Relaxed structures from a DFT study of the intrinsic stacking fault on (111) in a random zinc-blende ZnSe0.75Te0.25 alloy

They can include metastable forms and reference structures, such as a clean host or a free molecule. Learned potentials proposed many of the starting structures, and made any amorphous part.

The alloy (54 Se, 18 Te and 72 Zn atoms), relaxed in r2SCAN:
144
Lattice="12.2594 -7.0779 0 0 14.1559 0 2.0432 1.1797 20.0441" pbc="T T T"
Zn 8.041 -2.277 0.329
Zn 6.125 1.167 0.304
Zn 10.242 1.155 0.446
Zn 8.16 4.559 0.422
Zn 12.287 4.579 0.434
Zn 4.09 4.717 0.4
Zn 2.042 8.259 0.443
Zn 10.194 8.283 0.361
Zn 4.064 11.82 0.441
Zn 2.17 1.254 0.459
Zn 0.121 4.81 0.459
Zn 5.997 8.318 0.458
Te 8.154 -2.339 2.943
Se 12.335 -2.281 2.919
Se 2.079 1.194 2.919
Te 6.102 1.199 2.925
Se 10.292 1.198 2.928
Se 12.323 4.64 2.897
Se 4.042 4.739 2.88
Se 8.154 4.652 2.872
Se 6.033 8.245 2.918
Te 10.211 8.25 2.933
Se 2.055 8.259 2.924
Se 4.033 11.765 2.926
Zn 10.241 5.735 3.589
Zn 6.105 5.872 3.611
Zn 12.368 -4.625 3.671
Zn 2.04 12.99 3.73
Zn 10.326 -1.12 3.803
Zn 12.313 2.332 3.774
Zn 8.283 2.357 3.785
Zn 3.999 2.454 3.821
Zn 2.078 5.948 3.776
Zn 4.042 9.434 3.786
Zn 8.026 9.364 3.831
Zn 5.987 -1.229 3.87
Te 10.246 5.833 6.193
Te 6.076 5.906 6.228
Se 2.116 12.966 6.215
Te 12.297 -4.661 6.28
Se 6.104 -1.196 6.324
Se 10.228 -1.15 6.283
Se 8.209 2.259 6.253
Se 12.3 2.301 6.252
Se 4.081 2.355 6.297
Se 2.026 5.948 6.266
Se 4.053 9.467 6.275
Se 8.076 9.495 6.297
Zn 6.131 1.17 7.047
Zn 12.41 4.643 7.02
Zn 10.092 8.304 7.046
Zn 8.185 -2.321 7.087
Zn 10.259 1.171 7.113
Zn 8.157 4.567 7.052
Zn 3.953 4.682 7.143
Zn 2.068 8.259 7.129
Zn 4.08 11.785 7.112
Zn 12.269 -2.211 7.178
Zn 2.127 1.1 7.15
Zn 6.074 8.363 7.177
Se 6.127 1.149 9.518
Se 8.186 -2.328 9.568
Se 12.291 -2.307 9.65
Se 10.243 1.105 9.591
Se 2.108 1.192 9.619
Se 4.009 4.732 9.609
Te 8.105 4.701 9.646
Te 12.352 4.678 9.633
Se 2.062 8.229 9.619
Se 6.056 8.307 9.649
Se 4.098 11.778 9.587
Te 10.199 8.326 9.66
Zn 6.129 -1.191 10.289
Zn 4.142 2.374 10.333
Zn 10.223 -1.212 10.442
Zn 8.178 2.206 10.378
Zn 12.388 -4.639 10.476
Zn 12.265 2.215 10.485
Zn 2.036 5.921 10.483
Zn 5.962 5.96 10.474
Zn 4.045 9.455 10.463
Zn 8.033 9.539 10.487
Zn 2.193 13.049 10.507
Zn 10.24 5.881 10.565
Te 6.134 -1.264 12.911
Se 10.296 -1.221 12.913
Se 12.287 2.346 12.946
Te 4.059 2.385 12.947
Se 6.059 5.957 12.943
Se 4.069 9.393 12.941
Se 8.148 9.433 12.943
Se 12.251 -4.696 12.954
Te 8.231 2.375 12.984
Se 2.022 5.947 12.957
Se 10.256 5.925 13.006
Se 2.035 12.977 12.959
Zn 8.149 7.07 13.632
Zn 10.192 -3.557 13.725
Zn 2.06 10.61 13.677
Zn 8.299 -0.101 13.777
Zn 12.269 0.03 13.774
Zn 1.937 3.635 13.795
Zn 10.361 3.608 13.848
Zn 4.039 7.085 13.823
Zn 12.282 7.112 13.755
Zn 4.028 -0.063 13.87
Zn 6.129 3.666 13.879
Zn 6.103 10.46 13.857
Se 10.221 -3.528 16.199
Se 12.284 0.009 16.238
Se 2.046 3.565 16.248
Te 8.121 7.064 16.238
Se 12.287 7.098 16.228
Se 4.083 -0.001 16.314
Se 6.087 3.557 16.346
Se 10.246 3.567 16.328
Se 4.048 7.046 16.309
Te 2.049 10.627 16.297
Se 6.115 10.574 16.332
Te 8.205 -0.023 16.369
Zn 12.253 -2.347 16.95
Zn 2.043 1.202 16.992
Zn 10.297 8.31 16.978
Zn 6.034 1.231 17.147
Zn 4.061 4.723 17.144
Zn 8.175 -2.511 17.168
Zn 10.358 1.245 17.156
Zn 8.165 4.617 17.156
Zn 12.191 4.808 17.186
Zn 2.038 8.157 17.172
Zn 6.001 8.274 17.201
Zn 4.181 11.848 17.194
Te 12.272 -2.255 19.549
Se 8.097 -2.359 19.635
Te 2.112 1.149 19.601
Se 6.137 1.173 19.622
Se 10.247 1.244 19.614
Se 4.12 4.748 19.627
Se 8.14 4.684 19.615
Te 10.134 8.214 19.586
Se 2.068 8.289 19.648
Se 12.265 4.666 19.657
Se 6.069 8.251 19.666
Se 4.134 11.765 19.66

The alloy (54 Se, 18 Te and 72 Zn atoms), relaxed in r2SCAN:
144
Lattice="12.2594 -7.0779 0 0 14.1559 0 -2.0432 1.1797 20.0448" pbc="T T T"
Zn 8.04 -2.276 0.327
Zn 6.129 1.164 0.295
Zn 10.194 -5.879 0.364
Zn 4.06 -2.328 0.441
Zn 8.171 4.556 0.421
Zn 4.088 4.716 0.393
Zn 2.033 8.266 0.435
Zn 0.024 11.659 0.443
Zn 10.244 1.155 0.452
Zn 2.164 1.251 0.466
Zn 0.115 4.806 0.457
Zn 5.997 8.323 0.457
Te 8.156 -2.338 2.941
Se 2.069 1.185 2.929
Te 6.114 1.192 2.913
Se 10.296 1.204 2.936
Se 8.179 4.647 2.871
Se 4.042 4.737 2.868
Se 0.065 4.792 2.917
Te 10.218 8.239 2.936
Se 2.041 8.273 2.914
Se 6.043 8.253 2.915
Se 0.059 11.721 2.91
Se 4.031 11.777 2.926
Zn 10.25 5.739 3.636
Zn 6.124 5.864 3.569
Zn 0.101 2.451 3.687
Zn 2.07 5.957 3.74
Zn 10.32 -1.112 3.806
Zn 4.007 2.441 3.791
Zn 8.282 2.354 3.793
Zn 0.049 9.422 3.802
Zn 4.036 9.44 3.759
Zn 8.049 9.367 3.831
Zn 2.031 12.977 3.756
Zn 5.993 -1.229 3.874
Te 6.101 5.889 6.172
Se 2.009 5.969 6.223
Se 4.042 9.472 6.24
Se 2.095 12.934 6.246
Se 8.121 -4.65 6.297
Se 6.113 -1.198 6.331
Se 10.209 -1.126 6.287
Se 4.099 2.326 6.26
Se 8.198 2.254 6.264
Te 0.025 2.42 6.3
Te 10.25 5.848 6.251
Se 0.024 9.401 6.287
Zn 3.948 4.677 7.006
Zn 6.085 8.362 7.048
Zn 8.186 -2.318 7.118
Zn 2.139 1.093 7.103
Zn 6.138 1.156 7.088
Zn 10.243 1.186 7.149
Zn 8.153 4.555 7.071
Zn -0.004 4.894 7.146
Zn 2.061 8.271 7.118
Zn 0.126 11.721 7.141
Zn 4.098 11.78 7.109
Zn 10.098 8.309 7.159
Se 10.246 -5.855 9.626
Se 4.092 -2.348 9.581
Se 8.213 -2.326 9.609
Se 2.052 1.12 9.559
Se 6.149 1.096 9.576
Se 10.234 1.161 9.632
Te 3.997 4.707 9.613
Se -0.048 4.775 9.61
Se 1.988 8.29 9.61
Se 0.036 11.767 9.608
Te 8.224 4.667 9.669
Te 6.122 8.333 9.66
Zn 0.053 2.393 10.296
Zn 2.054 12.946 10.338
Zn 6.144 -1.228 10.416
Zn 4.098 2.213 10.372
Zn 8.289 -4.625 10.514
Zn 10.208 -1.157 10.466
Zn 8.163 2.2 10.498
Zn 1.892 5.976 10.507
Zn 10.356 5.975 10.466
Zn -0.017 9.438 10.457
Zn 3.945 9.52 10.487
Zn 6.12 5.887 10.569
Se 6.212 -1.224 12.895
Se 10.192 -1.134 12.946
Te -0.029 2.39 12.923
Se 10.207 5.899 12.933
Se -0.01 9.386 12.936
Se 4.058 9.429 12.944
Te 2.052 12.889 12.946
Se 8.158 -4.692 12.977
Se 8.2 2.339 12.956
Te 4.148 2.384 12.978
Se 6.159 5.928 13.01
Se 1.976 5.96 12.963
Zn 10.238 3.533 13.662
Zn 4.062 7.074 13.652
Zn 8.195 7.106 13.749
Zn 6.096 10.603 13.73
Zn 10.115 -3.442 13.795
Zn 4.226 -0.093 13.772
Zn 8.182 0.021 13.774
Zn -0.054 7.082 13.825
Zn 6.277 3.611 13.852
Zn 2.039 3.661 13.877
Zn 2.017 10.451 13.868
Zn -0.068 14.1 13.858
Se 6.133 -3.527 16.203
Se 10.223 -3.514 16.248
Se 8.2 0.004 16.238
Se 8.203 7.096 16.223
Se -0.004 0.002 16.305
Te 10.227 3.548 16.286
Se 2.003 3.557 16.345
Se 6.164 3.568 16.33
Se -0.038 7.044 16.311
Te 4.037 7.066 16.253
Se 2.029 10.573 16.341
Te 4.125 -0.019 16.367
Zn 10.217 -5.877 16.99
Zn 8.169 -2.351 16.951
Zn 6.216 8.31 16.98
Zn 1.949 1.231 17.142
Zn -0.024 4.721 17.146
Zn 10.211 1.08 17.169
Zn 6.279 1.245 17.156
Zn 4.081 4.615 17.158
Zn 8.112 4.806 17.183
Zn 1.913 8.274 17.209
Zn 4.089 11.649 17.169
Zn 0.093 11.853 17.192
Te 8.181 -2.261 19.551
Te -1.976 1.146 19.6
Se 2.047 1.177 19.619
Se 6.165 1.243 19.613
Se 10.237 1.209 19.646
Se 0.03 4.743 19.629
Se 4.057 4.684 19.617
Te 6.047 8.213 19.588
Se 4.006 11.803 19.635
Se 8.184 4.663 19.653
Se 1.979 8.254 19.672
Se 0.043 11.772 19.659

The alloy (54 Se, 18 Te and 72 Zn atoms), relaxed in r2SCAN:
144
Lattice="12.2594 -7.0779 0 0 14.1559 0 0 -2.3593 20.0449" pbc="T T T"
Zn 8.04 -2.286 0.322
Zn 6.124 1.163 0.292
Zn 10.192 -5.877 0.37
Zn 4.056 -2.336 0.444
Zn 10.246 1.15 0.441
Zn 8.166 4.569 0.422
Zn 4.091 4.719 0.395
Zn 2.038 8.255 0.444
Zn 0.021 11.661 0.437
Zn 2.164 1.251 0.464
Zn 0.123 4.803 0.456
Zn 5.999 8.318 0.465
Te 10.213 -5.914 2.943
Se 4.022 -2.389 2.929
Te 8.155 -2.354 2.934
Se 2.065 1.189 2.926
Te 6.096 1.199 2.908
Se 10.303 1.198 2.92
Se 4.043 4.747 2.873
Se 8.167 4.675 2.872
Se 0.079 4.787 2.918
Se 6.045 8.243 2.928
Se 2.054 8.257 2.924
Se 0.058 11.732 2.902
Zn 10.249 5.742 3.645
Zn 6.107 5.866 3.621
Zn 0.096 2.449 3.691
Zn 8.282 2.371 3.732
Zn 2.03 -1.169 3.758
Zn 5.993 -1.234 3.845
Zn 10.325 -1.129 3.781
Zn 3.986 2.461 3.794
Zn 2.077 5.943 3.778
Zn 0.063 9.43 3.767
Zn 4.047 9.43 3.777
Zn 8.042 -4.8 3.855
Se 8.201 2.281 6.187
Te 6.076 5.881 6.241
Se 0.054 9.419 6.241
Se 8.114 -4.677 6.324
Se 2.097 -1.194 6.25
Se 6.121 -1.197 6.294
Se 10.223 -1.156 6.257
Te 0.015 2.414 6.305
Se 4.061 2.365 6.262
Te 10.251 5.842 6.263
Se 2.022 5.937 6.271
Se 4.068 9.458 6.259
Zn 6.126 1.189 6.953
Zn 10.25 1.189 6.995
Zn 4.099 -2.369 7.069
Zn 8.188 -2.327 7.089
Zn 2.126 1.117 7.144
Zn 8.158 4.546 7.087
Zn 2.062 8.258 7.093
Zn 6.096 8.348 7.147
Zn 0.139 11.727 7.14
Zn 10.109 -5.857 7.184
Zn 12.254 -2.206 7.185
Zn 3.947 4.67 7.169
Se 4.085 -2.399 9.532
Se 8.2 -2.432 9.576
Se 2.011 1.181 9.61
Te 6.076 1.189 9.576
Te 10.286 1.163 9.614
Se 3.993 4.738 9.644
Se 2.061 8.24 9.575
Se 6.124 8.29 9.609
Se 0.081 11.817 9.612
Se 10.231 -5.872 9.656
Se 0.009 4.721 9.658
Te 8.165 4.76 9.685
Zn 6.141 -1.307 10.338
Zn 4.072 9.427 10.321
Zn 8.175 -4.748 10.447
Zn 2.111 -1.168 10.35
Zn 0.001 2.374 10.435
Zn 10.201 -1.299 10.488
Zn 3.945 2.408 10.496
Zn 2.009 5.924 10.475
Zn 5.977 5.976 10.466
Zn 10.352 5.961 10.488
Zn 0.149 9.512 10.484
Zn 8.186 2.33 10.602
Se 8.251 -4.755 12.915
Se 12.241 -4.673 12.926
Se 10.239 -1.187 12.948
Se 12.247 2.358 12.943
Se 2.031 5.857 12.949
Se 6.102 5.889 12.931
Te 4.084 9.355 12.934
Te 2.015 -1.157 12.959
Te 6.188 -1.151 12.954
Se 4.024 2.411 12.955
Se 8.207 2.378 13.032
Se 10.208 5.917 12.962
Zn 6.105 3.535 13.645
Zn 0.016 7.073 13.674
Zn 8.144 7.059 13.718
Zn 12.153 -6.975 13.792
Zn 6.255 -3.623 13.767
Zn 10.234 -3.51 13.761
Zn 1.993 3.541 13.813
Zn 10.24 3.568 13.757
Zn 4.09 0.12 13.885
Zn 8.313 0.061 13.863
Zn 4.065 6.917 13.863
Zn 1.972 10.551 13.876
Se 10.245 -3.53 16.23
Se 0.005 0.031 16.245
Te 6.079 3.53 16.248
Se 10.244 3.56 16.229
Se 8.176 7.094 16.194
Se 8.203 0.026 16.337
Se 2.007 3.506 16.303
Se 4.071 7.038 16.337
Te 0.005 7.089 16.296
Se 2.035 10.616 16.32
Te 6.162 -3.555 16.362
Se 4.048 0.019 16.351
Zn 10.21 -5.885 16.947
Zn 12.257 4.747 16.992
Zn 8.256 4.778 16.977
Zn 3.989 -2.309 17.147
Zn 2.02 1.186 17.143
Zn 12.257 -2.461 17.167
Zn 8.319 -2.298 17.156
Zn 6.123 1.081 17.162
Zn 10.149 1.27 17.188
Zn 3.956 4.738 17.203
Zn 6.131 8.112 17.166
Zn 2.135 8.31 17.199
Te 10.229 -5.801 19.548
Se 4.087 -2.368 19.621
Se 8.205 -2.302 19.613
Se 6.102 1.147 19.62
Se 2.08 1.204 19.627
Se 0.026 4.743 19.644
Te 8.091 4.68 19.584
Se 6.047 8.258 19.635
Te 0.065 11.766 19.601
Se 10.221 1.125 19.658
Se 4.026 4.714 19.668
Se 2.083 8.224 19.666

The alloy (54 Se, 18 Te and 72 Zn atoms), relaxed in r2SCAN:
144
Lattice="12.2594 -7.0779 0 0 14.1559 0 -2.0432 1.1797 20.0437" pbc="T T T"
Zn 8.042 -2.268 0.331
Zn 6.124 1.162 0.298
Zn 10.192 -5.876 0.375
Zn 10.247 1.153 0.432
Zn 8.166 4.559 0.419
Zn 4.09 4.716 0.394
Zn 2.044 8.26 0.442
Zn 0.025 11.656 0.429
Zn 4.059 -2.332 0.457
Zn 2.159 1.246 0.463
Zn 0.12 4.809 0.477
Zn 5.999 8.324 0.454
Te 8.149 -2.324 2.945
Se 2.061 1.184 2.924
Te 6.099 1.194 2.916
Se 10.298 1.196 2.913
Se 4.047 4.741 2.871
Se 8.165 4.653 2.871
Se 0.077 4.798 2.94
Te 10.206 8.246 2.948
Se 2.06 8.262 2.922
Se 6.042 8.259 2.913
Se 0.057 11.716 2.895
Se 4.026 11.773 2.943
Zn 10.247 5.734 3.611
Zn 6.114 5.881 3.584
Zn 0.098 2.449 3.684
Zn 2.02 12.981 3.748
Zn 10.32 -1.113 3.803
Zn 8.285 2.348 3.754
Zn 3.989 2.449 3.785
Zn 2.092 5.953 3.77
Zn 0.054 9.408 3.764
Zn 4.048 9.436 3.781
Zn 8.033 9.384 3.829
Zn 5.984 -1.223 3.881
Se 4.076 2.343 6.245
Se 8.211 2.258 6.212
Te 10.244 5.822 6.215
Te 6.088 5.912 6.188
Se 0.046 9.371 6.233
Se 2.096 12.933 6.231
Se 8.097 -4.626 6.288
Se 6.1 -1.186 6.333
Se 10.223 -1.129 6.279
Te 0.027 2.414 6.289
Se 2.047 5.951 6.256
Se 4.072 9.465 6.264
Zn 6.178 3.415 6.959
Zn 8.186 7.204 7.047
Zn 10.106 -3.446 7.119
Zn 4.075 0.001 7.08
Zn 8.162 -0.034 7.101
Zn 10.239 3.358 7.055
Zn 2.169 3.649 7.127
Zn 0.012 7.058 7.119
Zn 2.037 10.594 7.065
Zn 0.119 14.085 7.118
Zn 3.99 7.16 7.154
Zn 6.067 10.637 7.15
Se 2.077 10.578 9.544
Se 6.093 -3.499 9.627
Se 10.189 -3.467 9.596
Se 8.17 -0.063 9.598
Se 0.064 0.018 9.578
Se 4.064 -0.037 9.553
Te 6.107 3.495 9.569
Se 2.022 3.574 9.579
Se 0.022 7.029 9.603
Se 4.019 7.114 9.639
Te 10.288 3.469 9.663
Te 8.189 7.169 9.653
Zn -0.021 2.391 10.294
Zn 2.052 12.922 10.319
Zn 6.106 -1.162 10.42
Zn 3.948 2.283 10.367
Zn 4.085 9.463 10.438
Zn 8.158 -4.529 10.516
Zn 10.229 -1.156 10.452
Zn 8.164 2.217 10.539
Zn 2.024 5.877 10.461
Zn 6.032 5.948 10.491
Zn 10.347 5.957 10.511
Zn 0.174 9.322 10.495
Se 6.205 -1.197 12.904
Se 10.197 -1.122 12.939
Te -0.06 2.382 12.927
Se 2.003 5.923 12.934
Se 4.099 9.414 12.913
Te 2.046 12.873 12.934
Se 8.127 -4.667 12.984
Te 4.112 2.399 12.976
Se 8.202 2.359 12.989
Se 6.149 5.93 12.955
Se 10.196 5.887 12.97
Se 0.044 9.357 12.969
Zn 4.069 7.063 13.645
Zn 10.272 3.514 13.674
Zn 8.171 7.114 13.734
Zn 10.095 -3.429 13.795
Zn 4.205 -0.08 13.766
Zn 8.184 0.032 13.779
Zn 6.254 3.625 13.838
Zn -0.022 7.05 13.819
Zn 6.085 10.63 13.751
Zn 2.011 3.648 13.9
Zn 2.065 10.437 13.868
Zn -0.07 14.091 13.864
Se 6.127 -3.515 16.219
Se 10.213 -3.511 16.249
Se 8.201 0.007 16.242
Te 4.037 7.066 16.244
Se 8.191 7.099 16.211
Te 10.235 3.543 16.298
Se 6.155 3.575 16.317
Se -0.031 7.033 16.308
Se 2.043 10.573 16.341
Se -0.008 14.155 16.31
Te 4.116 -0.011 16.361
Se 1.988 3.556 16.36
Zn 10.207 -5.877 16.982
Zn 8.166 -2.345 16.965
Zn 6.211 8.316 16.98
Zn 6.273 1.251 17.145
Zn 10.22 1.073 17.17
Zn 1.942 1.228 17.151
Zn 4.074 4.617 17.156
Zn -0.035 4.719 17.159
Zn 8.108 4.808 17.17
Zn 1.915 8.272 17.203
Zn 4.087 11.661 17.182
Zn 0.102 11.849 17.193
Te 8.186 -2.256 19.564
Te -1.982 1.146 19.594
Se 2.044 1.171 19.625
Se 6.162 1.247 19.603
Se 10.248 1.204 19.647
Se 0.029 4.743 19.64
Se 4.056 4.683 19.615
Se 8.181 4.664 19.643
Te 6.049 8.215 19.587
Se 4.008 11.809 19.645
Se 1.985 8.251 19.666
Se 0.05 11.766 19.661

The alloy (54 Se, 18 Te and 72 Zn atoms), relaxed in r2SCAN:
144
Lattice="12.2594 -7.0779 0 0 14.1559 0 0 -2.3593 20.0437" pbc="T T T"
Zn 8.039 -2.271 0.331
Zn 6.123 1.167 0.3
Zn 10.193 -5.87 0.367
Zn 10.244 1.151 0.441
Zn 8.168 4.565 0.42
Zn 4.09 4.72 0.392
Zn 2.045 8.256 0.444
Zn 6 8.326 0.449
Zn 0.025 11.658 0.435
Zn 4.059 -2.332 0.456
Zn 2.159 1.253 0.466
Zn 0.119 4.806 0.473
Te 10.214 -5.909 2.942
Se 4.023 -2.383 2.94
Te 8.148 -2.327 2.944
Se 2.065 1.187 2.927
Te 6.097 1.2 2.918
Se 10.293 1.192 2.921
Se 4.048 4.744 2.868
Se 8.173 4.657 2.871
Se 0.075 4.789 2.936
Se 2.059 8.252 2.923
Se 6.046 8.254 2.911
Se 0.059 11.712 2.899
Zn 10.254 5.739 3.615
Zn 6.12 5.875 3.583
Zn 2.017 -1.172 3.748
Zn 0.102 2.446 3.694
Zn 8.04 -4.777 3.823
Zn 10.323 -1.121 3.804
Zn 8.281 2.354 3.757
Zn 3.99 2.458 3.791
Zn 2.086 5.941 3.773
Zn 0.054 9.402 3.762
Zn 4.047 9.433 3.771
Zn 5.981 -1.221 3.873
Se 2.081 -1.209 6.231
Se 8.199 2.272 6.215
Te 10.252 5.834 6.221
Te 6.096 5.895 6.188
Se 0.042 9.368 6.231
Se 4.065 9.467 6.248
Se 8.113 -4.63 6.281
Se 6.092 -1.175 6.322
Se 10.233 -1.137 6.279
Te 0.034 2.414 6.302
Se 4.067 2.356 6.254
Se 2.036 5.928 6.259
Zn 6.162 3.407 7.008
Zn 10.235 3.366 7.042
Zn 8.182 7.2 7.048
Zn 2.027 10.607 7.047
Zn 6.077 -3.521 7.106
Zn 10.12 -3.452 7.135
Zn 4.06 0.015 7.066
Zn 8.172 -0.029 7.065
Zn 0.019 7.058 7.131
Zn 3.986 7.147 7.102
Zn 0.113 -0.056 7.161
Zn 2.164 3.636 7.184
Se 8.19 -0.06 9.55
Se 4.041 -0.014 9.536
Se 2.068 10.604 9.521
Se 6.112 -3.5 9.571
Se 10.215 -3.478 9.619
Se 0.05 0.038 9.63
Te 6.083 3.472 9.632
Te 10.281 3.483 9.647
Se 2.019 3.551 9.649
Se 0.043 7.035 9.618
Se 4.015 7.093 9.574
Te 8.174 7.157 9.654
Zn 2.055 -1.219 10.336
Zn 6.098 -1.146 10.302
Zn 4.089 9.446 10.31
Zn 12.237 -4.685 10.432
Zn 10.232 -1.154 10.432
Zn 8.167 -4.532 10.492
Zn 8.189 2.198 10.533
Zn 3.933 2.256 10.494
Zn 2.055 5.875 10.472
Zn 6.004 5.959 10.491
Zn 10.329 5.955 10.537
Zn 0.168 9.35 10.477
Se 12.223 -4.671 12.927
Te 6.18 -1.105 12.931
Se 10.25 -1.145 12.914
Te 4.099 9.349 12.927
Se 0.004 9.403 12.945
Se 8.251 -4.704 12.954
Te 1.997 -1.178 12.955
Se 4.014 2.368 12.958
Se 8.212 2.362 12.981
Se 2.05 5.836 12.952
Se 6.114 5.873 12.954
Se 10.189 5.912 13.001
Zn 6.106 3.501 13.629
Zn 10.243 3.541 13.743
Zn 0.038 7.056 13.69
Zn 8.135 7.087 13.731
Zn 12.145 -6.977 13.797
Zn 6.242 -3.576 13.764
Zn 10.239 -3.464 13.76
Zn 1.993 3.519 13.808
Zn 4.069 0.096 13.91
Zn 8.319 0.072 13.863
Zn 4.077 6.911 13.866
Zn 1.979 10.531 13.876
Se 10.251 -3.517 16.23
Te 6.084 3.519 16.235
Se 10.243 3.55 16.218
Se 8.175 7.101 16.206
Se 0.001 0.03 16.25
Se 8.205 0.026 16.332
Se 2.008 3.5 16.301
Se 4.077 7.037 16.338
Te 0.013 7.078 16.307
Se 2.034 10.609 16.319
Te 6.156 -3.539 16.359
Se 4.039 0.01 16.367
Zn 10.21 -5.873 16.948
Zn 12.253 4.741 16.987
Zn 8.257 4.775 16.968
Zn 3.981 -2.314 17.162
Zn 8.32 -2.296 17.154
Zn 6.122 1.076 17.16
Zn 2.013 1.185 17.151
Zn 10.153 1.266 17.184
Zn 0.005 4.611 17.18
Zn 3.962 4.731 17.193
Zn 6.131 8.125 17.164
Zn 2.14 8.306 17.203
Te 10.226 -5.789 19.552
Se 4.086 -2.365 19.633
Se 8.203 -2.293 19.61
Se 6.101 1.148 19.618
Se 2.073 1.208 19.634
Te 8.093 4.679 19.579
Se 6.049 8.271 19.633
Te 0.063 11.765 19.598
Se 10.224 1.124 19.653
Se 0.029 4.744 19.655
Se 4.03 4.714 19.659
Se 2.09 8.226 19.668

The alloy (54 Se, 18 Te and 72 Zn atoms), relaxed in r2SCAN:
144
Lattice="12.2594 -7.0779 0 0 14.1559 0 2.0432 1.1797 20.0446" pbc="T T T"
Zn 8.037 -2.267 0.333
Zn 6.12 1.166 0.292
Zn 10.246 1.152 0.439
Zn 8.166 4.563 0.42
Zn 12.282 4.578 0.436
Zn 4.09 4.717 0.385
Zn 2.046 8.253 0.44
Zn 10.191 8.284 0.369
Zn 2.159 1.249 0.463
Zn 0.123 4.805 0.478
Zn 5.998 8.326 0.454
Zn 4.058 11.826 0.457
Te 8.149 -2.323 2.947
Se 12.342 -2.288 2.941
Se 2.062 1.181 2.925
Te 6.096 1.199 2.91
Se 10.304 1.193 2.919
Se 12.316 4.636 2.9
Se 4.051 4.742 2.864
Se 8.171 4.66 2.872
Se 2.063 8.253 2.92
Se 6.043 8.265 2.913
Te 10.211 8.252 2.943
Se 4.022 11.775 2.943
Zn 10.253 5.745 3.616
Zn 6.117 5.886 3.576
Zn 12.362 -4.635 3.694
Zn 8.284 2.35 3.743
Zn 10.327 -1.121 3.8
Zn 12.324 2.327 3.766
Zn 3.986 2.453 3.785
Zn 2.095 5.944 3.775
Zn 4.041 9.437 3.778
Zn 8.039 9.384 3.83
Zn 2.014 12.979 3.753
Zn 5.98 -1.219 3.875
Se 4.056 2.346 6.245
Se 8.204 2.262 6.197
Se 12.324 2.296 6.236
Te 10.255 5.844 6.222
Te 6.085 5.915 6.179
Se 2.078 12.932 6.24
Te 12.29 -4.674 6.303
Se 6.088 -1.187 6.324
Se 10.235 -1.142 6.275
Se 2.044 5.939 6.262
Se 4.053 9.466 6.26
Se 8.109 9.522 6.289
Zn 6.161 3.416 6.94
Zn 10.245 3.365 7.005
Zn 10.12 -3.456 7.136
Zn 4.053 -0.001 7.064
Zn 8.169 -0.042 7.057
Zn 12.276 -0.016 7.12
Zn 3.985 7.159 7.139
Zn 8.18 7.195 7.059
Zn 2.041 10.61 7.112
Zn 6.065 10.619 7.112
Zn 2.154 3.645 7.168
Zn 12.385 7.015 7.179
Se 8.183 -0.085 9.542
Se 4.033 -0.042 9.535
Te 6.079 3.495 9.547
Se 10.207 -3.488 9.62
Se 12.292 -0.037 9.605
Te 10.297 3.48 9.601
Se 2.002 3.576 9.629
Se 4.012 7.117 9.622
Se 2.093 10.61 9.606
Se 6.09 10.624 9.577
Te 8.175 7.145 9.669
Se 12.339 7.111 9.652
Zn 6.091 -1.18 10.291
Zn 12.236 -4.683 10.435
Zn 10.242 -1.163 10.43
Zn 8.171 2.212 10.413
Zn 3.943 2.264 10.37
Zn 12.416 2.267 10.479
Zn 2.038 5.896 10.48
Zn 5.994 5.937 10.501
Zn 10.35 5.938 10.508
Zn 4.105 9.443 10.457
Zn 8.15 9.622 10.49
Zn 2.063 12.947 10.452
Se 12.205 -4.703 12.929
Te 6.128 -1.254 12.915
Se 10.303 -1.193 12.911
Se 12.328 2.361 12.947
Se 4.1 9.383 12.942
Se 2.009 12.949 12.925
Te 4.01 2.357 12.98
Te 8.228 2.401 13.011
Se 2.021 5.939 12.957
Se 6.068 5.937 12.966
Se 10.271 5.93 12.966
Se 8.175 9.452 12.951
Zn 8.167 7.073 13.617
Zn 10.192 -3.527 13.748
Zn 2.095 10.604 13.695
Zn 8.298 -0.085 13.776
Zn 12.28 0.044 13.772
Zn 1.893 3.625 13.793
Zn 10.386 3.621 13.834
Zn 4.044 7.074 13.824
Zn 12.277 7.109 13.752
Zn 3.996 -0.094 13.87
Zn 6.099 3.646 13.894
Zn 6.122 10.468 13.857
Se 10.226 -3.515 16.216
Se 12.288 0.016 16.238
Se 2.031 3.567 16.25
Te 8.132 7.066 16.226
Se 12.289 7.101 16.222
Se 4.074 -0.013 16.315
Se 10.255 3.575 16.316
Se 4.052 7.043 16.31
Te 2.063 10.626 16.31
Se 6.123 10.578 16.334
Te 8.205 -0.016 16.368
Se 6.078 3.554 16.358
Zn 12.253 -2.334 16.968
Zn 2.041 1.204 16.993
Zn 10.301 8.316 16.977
Zn 6.025 1.224 17.146
Zn 10.361 1.254 17.149
Zn 8.168 4.619 17.147
Zn 4.05 4.721 17.147
Zn 8.176 -2.501 17.175
Zn 12.198 4.811 17.182
Zn 2.044 8.155 17.177
Zn 6.01 8.274 17.191
Zn 4.19 11.846 17.21
Se 8.091 -2.348 19.641
Te 12.269 -2.251 19.566
Te 2.104 1.146 19.602
Se 6.127 1.171 19.622
Se 10.246 1.249 19.607
Se 4.114 4.743 19.631
Se 8.144 4.686 19.608
Te 10.133 8.217 19.585
Se 12.266 4.664 19.652
Se 2.072 8.281 19.653
Se 6.074 8.252 19.657
Se 4.134 11.764 19.673
